Relaxed structures: amorphous Sb20Te52S28

A learned potential made each cell by melting and quenching, and set its density. DFT then relaxed only the atoms.

A cell of the glass (S22Sb16Te41), relaxed in r2SCAN-D3:
79
Lattice="13.6289 0 0 0 13.6289 0 0 0 13.6289" pbc="T T T"
S 4.975 10.899 0.136
Te 13.11 10.509 0.714
Te 2.641 4.599 0.841
Sb 6.563 9.131 0.927
Te 7.283 13.107 0.915
Sb 6.333 4.584 1.004
Sb 11.341 12.668 1.472
Te 10.467 8.617 1.675
Te 9.035 1.422 1.77
Te 1.889 7.066 1.818
Te 13.506 1.402 1.898
Te 8.939 11.028 2.142
S 8.515 7.35 2.212
Te 2.169 13.333 2.182
Te 12.989 6.387 2.676
Te 1.25 10.727 2.91
Te 6.568 2.533 3.154
Te 2.702 3.188 3.221
S 5.437 9.098 3.255
Sb 4.979 11.494 3.507
Te 10.344 3.992 3.784
S 11.78 12.983 3.878
Te 4.809 4.528 4.398
Sb 8.043 8.515 4.691
S 6.918 12.276 4.779
Sb 11.938 10.834 5.049
S 7.411 6.154 5.06
Te 8.688 2.194 5.164
Te 12.77 2.567 5.153
Te 13.48 7.183 5.332
S 2.03 6.276 5.413
S 10.366 7.896 5.526
S 3.696 11.202 5.63
Te 1.661 1.397 5.953
Sb 9.465 5.705 6.351
S 9.915 11.361 6.363
Te 4.559 7.835 6.541
S 13.448 11.883 6.741
Sb 5.648 12.018 6.908
S 6.597 8.971 7.047
Te 4.846 1.199 7.141
S 8.091 3.369 7.075
Te 12.6 4.288 7.272
Sb 1.881 4.53 7.437
Te 5.032 5.271 7.681
Te 1.228 10.149 7.725
S 10.425 0.707 8.192
Te 0.839 0.721 8.612
Sb 10.762 11.866 8.6
Te 8.448 6.951 8.926
Te 6.853 1.088 8.998
Te 1.455 6.891 8.976
S 8.371 11.304 9.125
Te 11.385 8.615 9.195
Te 3.528 11.963 9.643
Te 2.11 2.801 9.917
Te 10.145 4.968 9.945
Te 4.663 9.425 10.012
Sb 11.089 1.822 10.231
Te 13.606 10.037 10.161
Te 5.578 6.23 10.285
Te 5.555 13.35 11.091
Te 2.785 6.076 11.224
Sb 12.87 5.323 11.299
Sb 7.763 3.433 11.424
Te 8.239 11.57 11.493
Te 12.917 13.614 11.478
S 9.128 1.315 11.658
S 7.745 9.318 11.914
Sb 10.496 8.356 12.003
S 11.185 10.697 12.27
Sb 3.529 9.205 12.607
S 12.695 7.247 12.734
Sb 0.691 2.084 12.773
S 5.86 2.818 13.048
S 12.382 3.69 13.076
Te 2.56 13.036 13.142
Te 8.819 5.076 13.451
S 4.989 7.435 13.571

A cell of the glass (S23Sb16Te42), relaxed in r2SCAN-D3:
81
Lattice="13.7396 0 0 0 13.7396 0 0 0 13.7396" pbc="T T T"
S 5.833 11.328 0.059
Te 0.007 13.589 0.08
S 4.247 0.564 0.492
Sb 2.657 2.442 0.517
S 7.603 1.984 0.621
Sb 9.497 3.483 0.928
Te 2.991 9.258 0.944
S 11.192 1.629 0.952
S 7.316 5.871 1.015
S 4.242 4.188 1.29
Te 12.984 10.649 1.389
S 9.104 9.213 1.457
Te 0.863 6.335 1.958
S 4.896 8.323 2.051
Te 10.395 6.965 2.205
Sb 2.36 11.671 2.403
Sb 6.314 1.787 2.775
Te 12.262 4.762 3.03
Te 12.509 8.514 3.21
Te 1.817 2.068 3.259
Te 8.172 10.228 3.369
S 4.459 12.133 3.631
Te 11.896 12.686 3.672
S 7.243 3.802 3.792
Sb 5.129 5.081 3.976
Te 8.26 0.176 4.235
Te 10.29 2.904 4.435
S 1.569 10.431 4.389
Te 2.061 6.457 4.594
Te 3.903 2.685 4.932
Te 7.2 8.002 4.889
Te 10.673 10.449 5.017
Te 12.201 1.134 5.365
Sb 0.358 4.404 5.628
Sb 3.359 11.48 5.75
Te 9.615 7.208 5.932
Te 6.717 12.391 5.942
S 2.285 13.677 6.129
S 5.632 5.893 6.33
S 12.652 6.199 6.561
Te 9.064 3.996 7.018
Te 2.449 8.099 7.144
Te 8.799 11.508 7.608
Te 5.607 1.87 7.921
Te 12.65 9.695 7.919
Te 1.522 3.735 8.176
Te 6.321 9.446 8.181
Te 9.595 1.559 8.261
Sb 5.344 4.737 8.476
Sb 0.011 7.082 8.544
Sb 2.246 0.325 8.554
Te 13.144 0.109 8.764
Te 12.54 2.818 8.757
Sb 8.901 7.353 9.004
S 7.782 4.932 9.137
S 2.453 11.632 9.09
Te 4.19 7.911 9.348
S 10.962 6.019 9.616
Te 10.534 9.881 9.663
Te 7.248 1.529 10.085
Te 6.71 11.233 10.29
Sb 0.536 11.346 10.619
S 1.603 9.086 10.961
Te 10.169 13.644 11.225
Te 3.503 3.167 11.335
Te 1.473 5.266 11.58
S 8.471 7.426 11.569
Te 4.86 0.518 11.827
Te 4.579 10.19 11.962
Sb 10.532 6.252 12.079
S 9.732 3.839 12.212
Sb 12.024 1.78 12.417
S 4.84 6.607 12.39
Te 0.102 7.809 12.362
S 1.708 12.652 12.396
Te 11.681 9.926 12.647
S 6.813 12.788 12.803
Sb 5.839 4.478 13.125
Te 9.642 11.875 13.188
Te 13.61 4.411 13.631
Sb 6.445 7.927 13.726

A cell of the glass (S22Sb16Te41), relaxed in r2SCAN-D3:
79
Lattice="13.6289 0 0 0 13.6289 0 0 0 13.6289" pbc="T T T"
Sb 4.302 0.111 0.35
Te 13.518 7.878 0.261
S 3.822 5.626 0.599
Te 7.596 5.514 0.713
Te 10.696 0.652 0.893
Te 0.641 3.613 0.926
S 6.614 12.823 0.928
Te 3.55 10.075 1.07
S 5.191 2.461 1.371
Te 0.902 10.832 1.557
S 11.073 9.795 1.703
Sb 8.754 10.534 1.875
Te 10.998 3.153 1.96
Sb 3.287 4.01 2.337
S 11.81 6.458 2.496
Te 1.1 13.491 2.501
Te 8.377 3.644 2.691
Te 5.101 8.109 2.822
S 6.087 12.503 2.913
Te 1.73 6.509 3.461
S 9.659 12.138 3.508
Te 8.482 7.91 3.834
Sb 11.35 8.506 3.886
Sb 7.931 0.16 4.026
Sb 12.938 5.224 4.368
Te 5.37 4.924 4.56
Te 0.948 9.816 4.568
Te 4.626 1.718 5.071
Te 0.619 2.169 5.085
Te 4.633 9.171 5.243
Te 1.132 12.729 5.342
S 10.388 3.674 5.681
Te 3.254 6.114 5.804
Te 3.965 12.663 5.799
S 11.111 0.157 6.127
S 12.352 6.78 6.118
Te 7.431 9.042 6.218
S 7.401 12.964 6.319
Te 10.379 10.22 6.559
Sb 9.812 5.845 6.831
Sb 2.679 2.818 6.913
Sb 7.574 2.543 7.211
Sb 11.585 2.282 7.319
Te 0.917 9.015 7.336
S 7.527 4.952 7.618
Sb 9.489 12.807 7.706
S 0.658 4.477 8.225
Te 3.315 10.257 8.375
S 2.102 1.112 8.547
S 9.455 1.857 8.719
Te 12.093 9.753 8.717
Te 6.359 10.929 8.679
Te 4.471 5.788 8.921
S 5.953 2.082 9.006
S 10.623 5.178 9.055
Sb 12.862 6.126 9.443
Sb 0.669 2.661 9.982
Te 3.047 7.857 9.985
Te 9.221 8.829 10
Te 6.886 6.006 10.377
Te 11.902 12.921 10.481
Sb 7.016 0.802 10.849
S 2.623 3.477 11.176
Te 7.094 10.094 11.227
S 12.897 4.752 11.443
Te 1.371 12.254 11.362
Te 0.572 9.283 11.559
S 4.718 1.179 11.754
Te 10.655 1.387 11.841
Te 3.974 11.425 12.105
Te 5.866 7.658 12.322
Te 10.581 7.862 12.294
S 7.811 2.415 12.465
Sb 1.626 5.331 12.508
Te 9.704 5.245 12.575
Te 11.424 11.066 12.582
Sb 5.641 3.632 12.847
Te 1.07 0.83 13.18
S 9.21 11.759 13.168

A cell of the glass (S22Sb16Te41), relaxed in r2SCAN-D3:
79
Lattice="13.6289 0 0 0 13.6289 0 0 0 13.6289" pbc="T T T"
Te 13.232 5.639 0.453
Sb 10.652 12.251 0.775
S 12.214 0.533 1.043
Te 7.65 3.139 1.002
Te 10.227 4.319 0.954
Te 10.391 8.406 1.041
Sb 2.114 3.485 1.207
Te 2.761 9.019 1.151
Te 0.985 11.279 1.234
S 4.832 6.921 1.395
Te 5.628 12.274 1.458
Te 8.506 0.882 2.447
Te 12.667 7.582 2.382
Te 2.253 0.961 2.537
Te 5.033 1.086 2.625
Te 8.179 8.677 2.737
Sb 6.161 5.557 3.348
Te 12.834 10.661 3.351
Te 10.752 2.249 3.55
S 3.941 4.455 3.643
Te 5.406 10.641 3.636
Te 13.562 4.285 3.932
S 3.083 11.374 3.99
S 10.144 5.907 4.425
S 2.205 7.934 4.389
S 8.851 12.421 4.66
Te 12.716 13.118 4.694
S 5.689 7.289 5.054
S 6.912 4.003 5.431
Sb 9.035 7.872 5.371
Te 1.254 2.352 5.525
S 10.895 9.479 5.535
Sb 4.557 3.049 5.588
Sb 7.807 0.738 5.767
Sb 2.102 9.941 5.789
S 10.352 2.301 5.883
Sb 1.525 6.209 6.04
S 5.555 13.278 6.178
Sb 11.568 5.041 6.254
S 12.946 7.141 6.555
S 4.471 10.006 6.719
Sb 9.829 11.432 6.704
Sb 6.164 5.948 7.058
S 7.737 10.203 7.18
Te 13.199 12.441 7.276
S 4.12 4.6 7.462
Te 2.182 13.379 7.729
S 8.44 0.009 8.116
Te 0.627 3.391 8.063
Sb 6.392 12.171 8.147
Te 8.596 3.424 8.426
Te 9.549 6.005 8.394
Te 1.854 7.88 8.414
Te 4.562 8.358 8.52
Te 12.013 1.993 8.914
Te 11.733 8.912 9.102
Te 2.832 11.518 9.63
Te 5.264 1.876 9.941
Te 10.173 10.823 10.33
Te 7.68 9.555 10.379
S 2.261 5.021 10.499
Te 12.944 13.581 10.75
Te 12.223 5.039 10.767
Te 7.674 3.187 11.068
Sb 2.339 2.645 11.259
Te 12.74 7.69 11.405
S 5.424 6.283 11.458
Te 5.649 13.497 11.803
Te 9.698 5.241 11.917
Te 2.627 8.862 12.042
Te 2.952 12.894 12.018
Sb 3.19 6.047 12.509
Sb 11.352 1.5 12.564
S 9.514 13.398 12.56
Te 12.78 11.043 12.694
S 0.437 2.946 13.068
S 3.894 3.019 13.141
Te 7.178 9.597 13.1
Sb 6.716 6.8 13.493

A cell of the glass (S23Sb16Te42), relaxed in r2SCAN-D3:
81
Lattice="13.7396 0 0 0 13.7396 0 0 0 13.7396" pbc="T T T"
Te 4.999 11.742 0.12
Te 1.483 1.101 0.219
S 13.375 6.013 0.266
Sb 11.52 3.36 0.581
Te 11.458 9.689 0.63
S 7.357 1.799 0.78
Te 2.963 8.416 0.91
Te 4.165 3.931 1.224
Te 3.932 0.301 1.384
Te 9.677 13.601 1.618
Sb 7.567 4.028 1.902
Sb 1.396 6.195 2.024
S 9.922 3.567 2.487
Te 9.913 7.565 2.499
Te 11.828 12.042 2.517
Te 0.085 1.388 2.683
S 0.135 7.976 3.136
S 1.28 11.852 3.284
Te 3.473 10.556 3.369
Te 7.757 10.945 3.427
Te 6.098 8.773 3.569
Te 0.096 3.843 3.998
S 6.837 3.421 4.243
Te 8.049 6.554 4.258
Sb 12.035 6.754 4.3
Te 3.181 1.577 4.409
Te 3.716 6.487 4.411
Te 5.947 1.228 4.613
Te 10.777 1.209 4.787
Te 11.352 12.258 5.357
S 11.609 8.833 5.55
Te 2.516 4.046 5.673
Te 0.965 12.044 5.699
Te 3.903 11.78 5.855
Sb 2.021 8.043 6.114
Te 7.491 11.723 6.096
Te 9.862 4.908 6.242
S 0.226 6.374 6.589
Te 11.655 2.858 6.889
Te 8.388 9.301 7.174
Te 5.284 4.327 7.582
Sb 7.86 1.908 7.727
Sb 12.604 8.274 7.712
S 6.597 6.343 7.786
Sb 5.305 8.506 7.817
S 11.396 10.947 8.155
S 3.046 7.458 8.28
S 9.409 0.124 8.534
Sb 1.829 0.477 8.509
S 5.637 0.896 8.543
Te 1.331 3.34 8.553
Te 10.304 6.763 8.575
S 13.12 0.393 8.861
S 1.662 11.255 8.881
Te 5.912 12.434 9.36
Sb 9.342 11.036 9.545
S 8.44 3.192 9.681
Te 3.814 4.024 9.907
Sb 12.941 11.93 9.97
S 5.741 9.012 10.25
Sb 11.596 3.97 10.578
S 13.168 5.953 10.563
S 2.673 0.442 10.849
Te 9.657 1.038 10.824
Te 10.201 8.617 10.934
Sb 7.525 7.479 10.976
Sb 2.864 11.7 10.956
S 10.747 12.481 11.288
Te 6.454 4.44 11.531
S 13.282 2.774 11.97
Te 2.395 7.956 11.975
Te 13.577 9.167 11.99
Te 6.758 12.921 12.049
Sb 0.913 4.928 12.207
S 10.149 4.432 12.548
Te 0.725 11.658 12.968
Sb 5.376 2.08 13.107
Te 4.881 6.039 13.244
Te 8.956 10.462 13.595
S 10.994 0.934 13.684
Te 7.164 8.245 13.725

A cell of the glass (S22Sb16Te42), relaxed in r2SCAN-D3:
80
Lattice="13.6922 0 0 0 13.6922 0 0 0 13.6922" pbc="T T T"
Sb 7.376 6.165 0.225
Te 10.912 2.683 0.62
Te 11.608 5.509 0.795
S 1.072 1.354 0.856
Te 11.808 8.703 0.945
Sb 1.709 5.867 0.99
Sb 0.895 9.916 0.979
Sb 13.197 13.195 1.178
S 8.152 8.168 1.256
Te 4.156 9.873 1.442
Te 4.862 2.242 1.6
Te 4.543 13.169 1.554
S 4.08 5.845 1.761
S 8.026 4.734 2.133
Te 8.73 0.076 2.703
S 0.534 11.58 2.814
S 1.272 7.683 2.885
Te 6.926 11.73 2.911
Sb 3.699 7.69 3.328
Sb 8.773 6.627 3.511
Te 12.193 5.271 3.606
Te 10.879 2.905 3.852
Te 10.858 11.041 3.944
Te 1.452 2.963 4.13
Sb 6.49 2.402 4.245
Te 13.133 1.141 4.321
S 6.597 7.527 4.256
S 3.567 11.006 4.513
Sb 3.121 13.519 4.593
Te 12.397 8.816 4.784
Te 8.377 10.3 5.026
S 4.909 3.996 5.115
S 5.422 0.337 5.203
S 8.597 5.005 5.56
Sb 6.481 6.038 6.285
Te 4.767 10.149 6.416
Te 8.439 1.547 6.634
Te 10.528 7.93 6.637
Te 0.471 11.448 6.637
Te 3.19 7.892 6.681
Te 1.599 4.095 6.791
Sb 11.264 12.466 6.934
Te 12.781 5.329 6.97
Te 8.187 12.48 7.117
Te 2.033 13.648 7.271
Te 11.176 2.986 7.415
Te 4.487 2.763 7.712
S 7.803 7.807 7.751
Te 10.956 10.019 8.438
Te 6.982 3.651 8.726
S 2.148 5.341 9.22
S 0.253 8.302 9.154
Te 11.361 0.193 9.504
Te 6.127 7.935 9.482
Sb 2.68 7.951 9.528
Sb 0.435 10.729 9.495
Sb 4.781 13.162 9.571
Te 10.318 4.209 9.789
S 2.794 10.567 9.817
S 3.994 1.754 9.933
Te 7.278 10.869 10.128
S 7.263 13.442 10.383
Te 6.022 5.395 10.672
S 0.026 2.53 10.752
Sb 0.707 4.869 11.149
Te 9.817 7.82 11.095
Te 10.722 11.855 11.289
Te 9.847 2.13 11.668
Te 12.392 8.27 11.959
S 4.255 12.766 11.954
Sb 1.733 1.359 12.113
S 9.466 5.773 12.329
Te 2.948 3.909 12.599
Te 4.597 8.592 12.741
S 2.019 7.479 12.826
Te 7.182 10.047 12.799
Sb 6.503 13.185 12.891
S 0.264 11.749 13.001
Te 6.672 2.448 13.146
Te 9.8 13.242 13.571
